Relaxed crystal structures

SrLa2Ta2N6 (I4/mmm), relaxed in HSEsol:
{"group": "I4/mmm", "cell": {"a": 4.045, "c": 20.155}, "sites": [["Sr", "2a", 0, 0, 0], ["La", "4e", 0, 0, 0.1791], ["Ta", "4e", 0, 0, 0.3959], ["N", "4e", 0, 0, 0.302], ["N", "8g", 0, 0.5, 0.0893]]}

Sc2HfTaN4 (P-6m2), relaxed in r2SCAN:
{"group": "P-6m2", "cell": {"a": 3.105, "c": 10.613}, "sites": [["Ta", "1c", "1/3", "2/3", 0], ["Hf", "1f", "2/3", "1/3", 0.5], ["Sc", "2g", 0, 0, 0.2487], ["N", "2i", "2/3", "1/3", 0.1234], ["N", "2h", "1/3", "2/3", 0.3699]]}

YTa3N6 (P21/m), relaxed in r2SCAN:
{"group": "P2_1/m", "cell": {"a": 8.982, "b": 3.068, "c": 8.035, "beta": 93.02}, "sites": [["Y", "2e", 0.3053, 0.25, 0.473], ["Ta", "2e", 0.5463, 0.25, 0.1846], ["Ta", "2e", 0.9773, 0.25, 0.3166], ["Ta", "2e", 0.8165, 0.25, 0.9728], ["N", "2e", 0.3719, 0.25, 0.9761], ["N", "2e", 0.8996, 0.25, 0.5598], ["N", "2e", 0.7463, 0.25, 0.2876], ["N", "2e", 0.184, 0.25, 0.1932], ["N", "2e", 0.5339, 0.25, 0.6712], ["N", "2e", 0.0517, 0.25, 0.8766]]}

ScTa3N6 (P21/m), relaxed in r2SCAN:
{"group": "P2_1/m", "cell": {"a": 8.46, "b": 3.104, "c": 8.755, "beta": 108.25}, "sites": [["Sc", "2e", 0.0756, 0.25, 0.1825], ["Ta", "2e", 0.164, 0.25, 0.5782], ["Ta", "2e", 0.4761, 0.25, 0.325], ["Ta", "2e", 0.6871, 0.25, 0.0171], ["N", "2e", 0.1225, 0.25, 0.9455], ["N", "2e", 0.3904, 0.25, 0.5355], ["N", "2e", 0.4629, 0.25, 0.0899], ["N", "2e", 0.7067, 0.25, 0.7707], ["N", "2e", 0.7495, 0.25, 0.2713], ["N", "2e", 0.9258, 0.25, 0.5957]]}
